Relaxed surfaces of LaNiAs2 (P4/nmm)

Miller indices refer to the conventional cell with roughly a = 4.1 Å, c = 9.7 Å. A slab's termination, or an adsorbate's site, needn't be the most stable one. Unless it was free, the lattice is the bulk crystal's, which may come from another functional.

A (102) slab (16 As, 8 La and 8 Ni atoms), relaxed in r2SCAN+rVV10 with the first 16 atoms held:
32
Lattice="3.9949 0 0 0 12.8974 0 0 0 26.6161" pbc="T T F"
Ni 2.996 3.355 10.956
La 2.996 6.652 11.013
As 2.996 9.804 10.956
As 2.996 1.133 11.747
As 0.999 4.34 11.733
Ni 0.999 2.118 12.524
As 0.999 8.566 12.524
La 0.999 11.719 12.467
Ni 2.996 0.88 14.092
La 2.996 4.177 14.149
As 2.996 7.329 14.092
As 0.999 1.865 14.869
As 2.996 11.556 14.883
La 0.999 9.244 15.603
As 0.999 6.092 15.66
Ni 0.999 12.54 15.66
As 2.996 12.186 7.913
La 2.996 9.168 8.01
Ni 2.996 5.885 8.35
As 0.999 6.981 8.378
As 2.996 3.628 8.638
La 0.999 1.407 9.324
Ni 0.999 4.649 9.313
As 0.999 11.224 9.297
La 2.996 1.592 17.292
As 2.996 4.672 17.32
Ni 2.996 11.247 17.303
As 0.999 12.267 17.978
As 2.996 8.914 18.239
Ni 0.999 10.011 18.266
La 0.999 6.728 18.606
As 0.999 3.71 18.704
